Relaxed structures: amorphous Al44Hf40La16 oxynitride with 9% N

A learned potential made each cell by melting and quenching, and DFT then relaxed it at 0 K.

A cell of the glass, with its volume free (Al17Hf15La6N5O57), relaxed in r2SCAN+rVV10:
100
Lattice="10.9028 0 0 0 10.9028 0 0 0 10.9028" pbc="T T T"
Al 4.292 2.947 0.066
O 2.569 3.303 0.07
Al 4.703 10.849 0.279
O 0.438 4.748 0.409
O 8.409 8.534 0.384
O 0.742 8.709 0.522
O 3.889 9.252 0.516
O 6.316 10.171 0.583
Hf 5.831 8.127 0.68
O 4.85 4.432 0.901
Hf 9.271 3.641 0.969
Hf 10.835 1.004 1.218
O 7.241 6.545 1.207
Hf 8.309 10.397 1.173
N 4.485 1.487 1.272
O 8.577 1.544 1.261
Al 9.022 6.946 1.406
O 7.328 3.729 1.543
La 2.557 5.179 1.575
O 1.711 0.473 1.754
O 4.883 7.049 2.064
O 10.668 2.713 2.301
Hf 6.126 5.138 2.322
O 9.315 5.29 2.314
O 10.065 10.41 2.25
Al 3.112 1.211 2.528
La 6.545 1.801 2.661
O 9.756 7.685 2.842
La 0.966 9.097 2.822
O 7.497 10.158 2.955
O 2.425 2.744 3.346
O 2.412 7.194 3.312
O 4.243 4.971 3.369
O 3.455 10.69 3.545
Al 0.724 3.249 3.645
O 0.918 5.048 3.592
O 6.517 3.864 4.024
Hf 4.252 6.991 4.006
Hf 9.999 6.136 4.125
O 6.319 6.44 4.344
O 4.658 1.924 4.563
Al 8.032 10.362 4.608
O 6.645 0.539 4.94
Hf 3.645 3.691 4.896
Al 1.62 6.249 4.897
O 0.497 7.681 4.905
O 5.157 8.687 4.856
O 9.477 0.235 5.027
O 10.891 2.806 5.133
Hf 4.549 10.624 5.16
O 3.249 5.889 5.44
O 8.627 5.698 5.46
Al 6.585 7.829 5.498
O 8.019 8.854 5.631
Al 6.036 2.049 5.803
Hf 6.891 4.88 5.787
Al 10.267 1.396 5.973
O 0.446 5.441 5.991
O 7.504 2.896 6.277
O 2.377 3.178 6.294
O 5.078 3.692 6.364
O 3.091 10.163 6.358
O 0.672 0.525 6.821
O 6.123 6.88 6.915
La 1.054 9.12 6.936
O 5.216 0.983 6.962
Hf 0.612 3.77 7.071
N 9.87 2.386 7.548
Al 8.215 9.121 7.476
N 6.467 9.461 7.821
La 3.016 1.127 7.959
O 6.768 4.538 8.021
Al 5.013 4.065 8.138
O 9.688 9.999 8.061
Al 5.365 8.083 8.155
Hf 8.064 2.85 8.312
Al 6.009 0.193 8.396
O 3.781 5.174 8.413
O 8.798 7.756 8.44
O 3.524 8.088 8.47
O 1.335 2.432 8.668
Hf 10.744 0.85 8.833
O 0.643 4.835 8.833
O 7.39 1.152 8.884
O 0.709 7.737 8.991
N 1.455 10.441 9.188
O 4.849 2.793 9.299
Al 3.764 6.527 9.39
O 4.595 0.09 9.454
La 7.682 6.123 9.502
N 5.494 7.199 9.852
Hf 10.04 8.741 9.867
O 8.613 3.975 9.967
Al 0.584 6.145 10.028
Al 1.051 3.507 10.088
Hf 2.292 8.892 10.14
O 10.656 2.293 10.531
O 2.396 6.601 10.529
O 9.855 10.732 10.543
O 9.884 6.717 10.701

A cell of the glass, with its volume free (Al16Hf15La6N6O54), relaxed in r2SCAN+rVV10:
97
Lattice="10.6493 0 0 0 10.6493 0 0 0 10.6493" pbc="T T T"
Al 4.155 6.986 0.082
Hf 9.911 3.351 0.387
Al 8.023 8.91 0.376
O 1.924 10.528 0.422
O 4.623 0.767 0.556
La 7.024 5.718 0.635
O 2.468 7.108 0.696
O 2.885 2.808 0.757
O 4.724 8.627 0.778
O 5.814 3.197 0.955
O 1.025 4.766 0.963
O 0.326 1.665 1.114
O 9.307 9.95 1.131
Al 2.054 1.369 1.405
Hf 3.037 4.804 1.427
O 4.782 6.211 1.645
Hf 1.543 8.74 1.557
O 8.624 2.132 1.709
O 7.274 7.987 1.703
O 9.562 4.617 1.976
O 0.048 7.368 1.955
Al 7.039 2.667 2.101
Hf 4.523 1.911 2.233
Al 0.332 5.688 2.468
Hf 5.166 8.001 2.664
Hf 9.793 0.86 2.785
O 7.3 4.264 2.846
O 3.124 8.773 2.789
O 4.027 3.828 2.873
O 0.532 9.997 3.019
N 2.758 1.298 3.112
O 2.011 5.58 3.206
N 6.202 1.573 3.308
La 8.86 8.19 3.489
Al 8.985 4.177 3.633
O 6.659 6.719 3.916
O 6.278 9.272 3.982
O 8.567 10.545 3.962
O 9.906 2.607 4.089
O 9.938 5.751 4.061
Al 6.508 5.011 4.228
Al 6.872 0.298 4.39
O 4.325 7.2 4.388
Al 2.708 6.533 4.566
La 2.473 10.076 4.666
La 3.065 3.302 4.89
O 1.553 7.706 5.113
O 5.335 4.22 5.183
O 7.955 4.485 5.206
Hf 5.961 7.899 5.584
Al 10.371 2.487 5.839
O 8.25 7.608 5.802
O 2.807 5.411 5.936
O 4.558 9.454 5.89
O 6.823 0.76 6.145
O 1.394 1.866 6.111
Hf 9.424 5.764 6.086
O 4.461 1.897 6.211
Hf 6.183 3.024 6.532
O 10.371 4.103 6.461
O 9.588 1.128 6.626
Al 1.425 7.801 6.865
O 5.063 6.802 7.033
N 1.499 9.625 7.023
Hf 4.986 0.18 7.255
O 10.452 7.176 7.319
Al 0.053 10.638 7.361
O 6.717 8.734 7.503
O 7.989 2.963 7.601
Al 2.038 2.021 7.779
Hf 3.616 5.452 7.797
O 8.356 5.778 7.847
O 5.339 4.161 7.899
Hf 8.59 8.019 7.999
O 2.651 3.617 8.061
Hf 8.086 0.965 8.207
O 3.312 0.903 8.297
N 2.505 7.229 8.291
Al 5.368 7.933 8.371
N 9.38 9.886 8.442
O 6.115 1.366 8.491
Al 8.738 4.219 8.577
O 0.897 0.945 8.701
N 4.462 9.42 8.867
Hf 2.407 9.614 8.887
O 10.389 4.202 9.268
La 4.559 2.758 9.658
O 5.613 6.856 9.699
O 9.171 1.633 9.761
La 0.732 6.392 9.753
O 8.577 7.552 9.98
O 0.761 8.801 10.048
O 3.636 5.223 10.099
Hf 10.435 0.066 10.24
O 8.119 4.095 10.244
O 6.994 9.995 10.165
Al 5.266 9.996 10.449

A cell of the glass, with its volume free (Al17Hf15La6N5O57), relaxed in r2SCAN+rVV10:
100
Lattice="10.7894 0 0 0 10.7894 0 0 0 10.7894" pbc="T T T"
Hf 8.405 1.793 0.269
O 6.234 1.975 0.274
O 6.536 8.627 0.429
O 6 4.522 0.479
Hf 1.154 3.903 0.558
O 8.444 10.602 0.736
O 10.213 2.524 0.835
Hf 4 5.325 0.854
Al 1.459 7.452 0.917
O 0.447 10.037 1.036
Al 9.756 9.1 1.065
N 1.949 5.685 1.24
O 10.53 7.442 1.312
O 4.209 9.43 1.378
O 7.843 6.677 1.925
O 3.037 0.876 2.012
N 4.823 6.931 1.964
Hf 6.034 3.165 2.053
O 7.948 2.074 2.316
O 9.54 4.602 2.382
Hf 6.573 8.112 2.423
N 4.272 4.106 2.539
O 2.006 8.125 2.467
Al 4.601 10.741 2.509
O 1.24 3.215 2.595
Al 3.692 8.149 2.731
O 8.768 9.038 2.78
O 6.417 10.259 2.808
Al 8.198 0.118 2.946
Hf 9.999 2.675 2.915
O 9.961 0.674 3.137
Al 8.214 5.462 3.12
O 5.057 1.588 3.304
Hf 3.019 2.539 3.352
O 6.746 4.526 3.411
La 1.136 10.154 3.416
La 1.083 6.027 3.561
O 4.125 9.509 3.876
Hf 4.922 5.576 4.073
Al 9.325 8.012 4.177
O 6.327 7.133 4.254
O 3.462 7.052 4.378
O 0.236 8.014 4.379
O 9.066 6.241 4.47
O 2.079 1.242 4.581
O 7.912 0.509 4.694
O 3.135 4.041 4.838
O 9.91 3.226 4.879
Hf 5.903 0.791 5.098
Al 3.535 8.612 5.382
O 8.831 8.757 5.645
O 6.068 2.549 5.793
O 0.822 5.168 5.817
N 1.986 9.477 5.752
Hf 9.576 5.039 6.243
Al 8.445 10.382 6.173
Al 10.459 2.349 6.277
Al 2.097 4.039 6.257
O 5.108 5.367 6.29
N 4.279 0.373 6.357
O 7.616 4.814 6.429
O 6.703 10.111 6.432
Hf 2.309 0.5 6.487
O 9.918 0.714 6.509
O 1.392 2.457 6.689
Al 6.159 3.94 6.774
La 7.181 7.203 6.84
O 4.561 8.11 6.78
La 0.393 8.257 7.008
O 9.501 6.611 7.378
O 9.889 3.465 7.536
O 2.155 6.976 7.527
Hf 5.157 9.957 7.721
O 2.996 4.311 7.785
Hf 3.844 6.252 7.777
O 8.86 9.853 8.017
Al 10.143 0.256 8.243
O 1.04 10.58 8.241
O 5.924 3.382 8.508
O 6.267 8.471 8.751
O 6.434 0.4 8.979
Al 2.743 3.06 9.038
O 7.193 5.95 9.026
O 3.785 1.661 9.081
O 9.509 1.424 9.338
Al 10.122 3.205 9.281
Al 5.503 1.836 9.411
O 4.028 9.788 9.359
O 1.113 2.612 9.553
Al 6.784 4.417 9.67
O 4.32 6.363 9.729
Hf 7.621 9.593 9.752
O 8.338 3.597 10.002
O 10.696 4.765 10.046
O 9.214 8.504 10.236
O 2.461 8.24 10.544
Hf 4.613 8.279 10.489
La 2.187 10.717 10.537
O 3.091 3.75 10.629
La 8.989 6.201 10.63

A cell of the glass, with its volume free (Al16Hf15La6N6O54), relaxed in r2SCAN+rVV10:
97
Lattice="10.7715 0 0 0 10.7715 0 0 0 10.7715" pbc="T T T"
Al 1.656 5.21 0.149
Hf 4.286 1.434 0.156
O 7.232 4.523 0.154
O 6.333 1.252 0.447
O 1.278 3.487 0.428
O 6.262 8.241 0.518
Al 5.445 4.87 0.638
O 8.972 7.326 0.62
O 2.783 8.115 0.641
O 9.576 4.19 1.056
N 1.032 10.222 1.096
N 3.981 10.362 1.167
La 0.346 7.991 1.309
Al 10.235 0.544 1.459
Hf 4.529 8.414 1.64
O 1.782 5.972 1.721
O 8.859 9.996 1.799
O 3.175 1.871 1.905
Hf 7.053 0.262 1.994
Al 1.707 2.835 2.035
N 4.748 6.142 2.014
O 8.475 1.705 2.107
Hf 7.791 7.896 2.085
Hf 7.962 3.66 2.168
O 5.937 3.89 2.249
Hf 2.31 0.012 2.677
N 0.503 1.606 2.686
Al 3.145 5.635 2.692
N 7.759 5.896 2.79
N 6.323 9.066 2.988
O 2.506 3.996 3.177
Al 6.036 5.512 3.19
O 9.376 7.89 3.388
O 3.503 9.009 3.487
O 6.016 0.819 3.645
La 4.621 2.705 3.866
O 0.929 9.548 3.932
O 10.402 4.171 4.012
Hf 9.399 5.962 4.111
Al 10.457 2.343 4.16
O 7.797 3.293 4.163
O 3.049 6.245 4.387
O 3.018 0.835 4.521
O 0.623 6.594 4.521
Hf 5.366 9.75 4.636
O 5.558 5.043 4.749
Hf 2.049 8.087 4.667
Hf 1.526 4.675 5.043
La 9.4 9.642 4.969
O 9.391 1.267 5.109
O 1.013 2.652 5.336
O 4.991 7.794 5.476
Al 4.402 5.971 5.623
Hf 7.599 2.113 5.757
O 3.426 4.233 5.832
O 6.983 10.198 5.826
Al 1.986 1.332 5.874
O 8.785 6.001 5.894
O 5.589 2.247 6.028
O 2.466 8.26 6.534
O 4.472 10.031 6.731
O 0.767 5.019 6.841
Al 4.314 3.108 6.878
O 8.079 3.537 7.012
O 9.635 8.826 6.979
O 1.286 0.206 7.052
O 3.075 1.947 7.132
Al 4.27 8.203 7.087
Hf 9.617 4.819 7.265
O 4.06 6.392 7.367
O 7.778 1.111 7.776
Hf 6.419 10.332 7.828
Hf 3.131 0.135 8.104
O 5.043 3.966 8.161
O 9.785 6.418 8.368
La 1.291 7.23 8.427
O 5.443 8.495 8.425
Al 8.949 8.06 8.503
La 10.069 0.014 8.605
Al 4.183 5.345 8.813
O 5.09 0.816 8.882
O 7.894 9.481 8.851
O 2.602 9.196 9.042
O 7.675 6.844 9.149
La 6.866 2.822 9.177
O 9.625 3.865 9.22
O 2.588 5.423 9.478
O 10.424 8.721 9.467
Al 6.172 7.517 9.684
O 2.617 0.821 9.919
O 5.211 6.065 10.019
Hf 9.006 5.686 10.309
O 0.256 6.104 10.458
O 10.018 1.402 10.626
Al 10.371 3.105 10.672
O 4.609 3.444 10.743
Al 2.515 9.822 10.759

A cell of the glass, with its volume free (Al17Hf15La6N5O57), relaxed in r2SCAN+rVV10:
100
Lattice="10.7746 0 0 0 10.7746 0 0 0 10.7746" pbc="T T T"
Hf 1.589 1.611 0.111
Al 0.101 4.935 0.304
O 9.173 5.247 0.332
O 7.482 8.532 0.373
O 6.422 5.925 0.593
O 10.217 8.839 0.665
N 2.505 8.622 0.793
Al 2.522 6.811 0.877
O 0.679 3.339 0.957
Hf 4.716 4.745 1.039
O 5.139 8.868 1.142
Al 8.672 9.616 1.132
Al 6.264 7.562 1.225
O 5.875 2.659 1.257
Al 0.984 9.496 1.261
Al 5.887 10.466 1.347
O 1.119 5.854 1.483
O 3.296 3.45 1.609
O 1.478 0.404 1.809
N 7.574 0.161 1.923
O 8.653 3.044 1.947
O 3.935 6.49 1.902
Al 7.35 1.978 1.984
Al 3.69 9.308 2.072
O 4.466 0.207 2.274
La 7.946 5 2.472
Hf 1.645 4.04 2.644
O 5.464 4.731 3.026
O 6.289 7.37 2.99
O 0.721 8.973 3.038
O 8.896 9.119 3.056
Al 1.318 0.888 3.454
La 4.575 2.402 3.49
Al 10.164 7.868 3.457
O 10.42 1.437 3.624
O 2.185 2.365 3.673
Hf 8.623 0.332 3.802
O 7.08 1.745 3.846
N 3.574 8.717 3.795
O 2.812 5.109 3.927
Hf 4.347 6.524 3.856
O 8.828 6.726 3.86
O 0.369 4.341 4.261
O 0.566 6.978 4.505
Hf 7.203 8.118 4.647
Al 10.348 2.807 4.826
O 1.833 10.732 4.839
Hf 1.792 8.586 4.899
O 8.779 3.545 5.011
Al 1.549 5.616 5.181
Al 4.191 9.91 5.214
O 7.695 10.016 5.17
O 5.764 6.365 5.427
O 4.435 0.864 5.455
O 3.005 6.818 5.564
O 5.521 8.814 5.632
O 9.45 0.904 5.831
O 4.888 3.496 5.812
O 0.03 9.296 5.945
La 9.243 5.577 5.995
O 0.728 2.523 6.23
La 7.261 2.131 6.311
O 8.239 7.732 6.296
Al 5.717 4.91 6.424
Hf 0.716 0.459 6.525
O 3.142 9.166 6.562
N 0.727 5.514 6.872
Hf 8.95 9.641 6.861
Hf 3.716 2.14 6.959
O 7.27 4.503 7.035
Hf 4.498 7.558 6.996
O 2.37 0.784 7.608
O 5.04 5.705 7.816
N 7.722 0.264 7.94
O 5.268 1.842 8.026
O 9.405 3.349 8.016
Hf 0.667 3.699 7.984
O 2.847 3.749 8.064
O 10.378 10.659 8.132
Al 1.177 6.623 8.326
O 2.946 6.869 8.316
O 5.399 8.64 8.503
O 8.812 8.655 8.704
Al 3.735 5.141 8.897
O 0.759 8.225 8.902
Hf 9.08 1.447 9.079
La 2.878 9.51 9.211
Hf 7.048 9.574 9.266
O 0.381 2.171 9.391
O 0.679 5.253 9.443
La 7.598 4.782 9.455
Al 10.327 9.401 9.604
O 7.461 2.496 9.76
O 5.061 4.058 9.843
Hf 5.365 2.033 10.024
O 3.418 1.375 10.22
O 0.994 10.498 10.302
O 5.937 0.114 10.402
O 8.958 10.683 10.381
O 3.279 5.649 10.526

A cell of the glass, with its volume free (Al16Hf15La6N6O54), relaxed in r2SCAN+rVV10:
97
Lattice="10.7433 0 0 0 10.7433 0 0 0 10.7433" pbc="T T T"
O 4.483 1.963 0.002
O 4.305 4.915 0.009
Al 5.371 3.525 0.106
Hf 2.889 8.836 0.275
O 9.51 2.393 0.44
O 3.425 10.629 0.95
N 0.61 7.805 1.003
O 6.768 4.05 1.078
Al 5.042 0.531 1.169
O 4.474 7.037 1.2
O 8.208 8.386 1.213
O 10.558 10.571 1.186
O 2.04 5.641 1.366
Al 9.445 1.079 1.594
O 2.038 2.002 1.552
Al 3.794 5.422 1.726
O 8.992 5.61 1.697
O 5.601 9.509 2.002
La 0.107 3.95 2.194
Hf 9.591 7.532 2.304
O 4.216 3.839 2.389
Al 7.707 4.66 2.428
O 2.726 8.647 2.431
Al 1.835 7.024 2.535
Al 4.475 8.076 2.625
O 8.165 0.543 2.719
O 5.386 1.312 2.7
Al 2.934 2.737 2.864
O 10.391 1.762 3.007
La 1.271 10.699 3.258
O 8.412 3.375 3.387
O 3.426 6.474 3.412
O 10.455 8.992 3.433
O 6.584 5.491 3.485
O 0.487 6.459 3.507
O 1.778 3.791 3.695
Hf 6.44 10.594 3.657
Al 8.952 1.724 4.092
O 8.593 7.282 4.097
O 5.38 7.921 4.099
La 5.764 3.253 4.15
O 3.332 1.84 4.4
Al 6.903 6.953 4.396
O 7.292 1.389 4.883
O 7.382 9.337 4.926
O 10.05 0.218 5.05
Hf 9.39 9.034 5.134
Al 0.581 6.504 5.274
O 5.17 10.528 5.443
O 4.404 4.656 5.547
Hf 4.192 6.666 5.472
O 2.228 10.051 5.603
O 0.004 4.916 5.767
La 2.147 3.836 5.882
O 9.438 2.362 5.972
O 2.232 6.453 5.954
Hf 3.464 0.762 6.14
O 6.325 6.909 6.071
N 10.599 7.833 6.243
N 7.213 3.849 6.277
Al 7.684 2.091 6.43
Al 10.623 1.066 6.534
O 1.514 1.712 6.523
Hf 6.071 8.954 6.554
Hf 9.112 4.408 6.779
O 4.175 8.288 6.764
O 4.814 2.319 6.851
O 8.316 8.818 7.166
Hf 5.542 4.125 7.39
La 1.881 8.623 7.504
Al 9.475 7.532 7.677
O 10.046 0.059 7.83
O 7.484 1.139 7.83
O 8.619 6.013 7.808
O 4.564 5.802 7.935
Al 8.334 10.337 8.169
O 3.693 0.675 8.449
O 6.336 9.834 8.352
O 9.393 3.466 8.481
Hf 5.635 1.22 8.906
N 10.583 7.579 9.116
N 6.153 3.331 9.173
O 1.218 2.323 9.437
O 2.663 7.156 9.619
Hf 4.707 6.64 9.733
Al 10.433 2.978 9.805
O 8.542 9.766 9.815
N 1.649 9.933 9.813
O 6.703 7.013 9.908
La 8.135 5.055 10.032
O 4.685 8.709 10.087
Hf 2.51 1.119 10.225
Hf 0.943 6.367 10.317
O 10.676 4.644 10.444
Hf 10.496 9.306 10.375
Hf 6.782 8.999 10.612
O 6.277 0.279 10.658
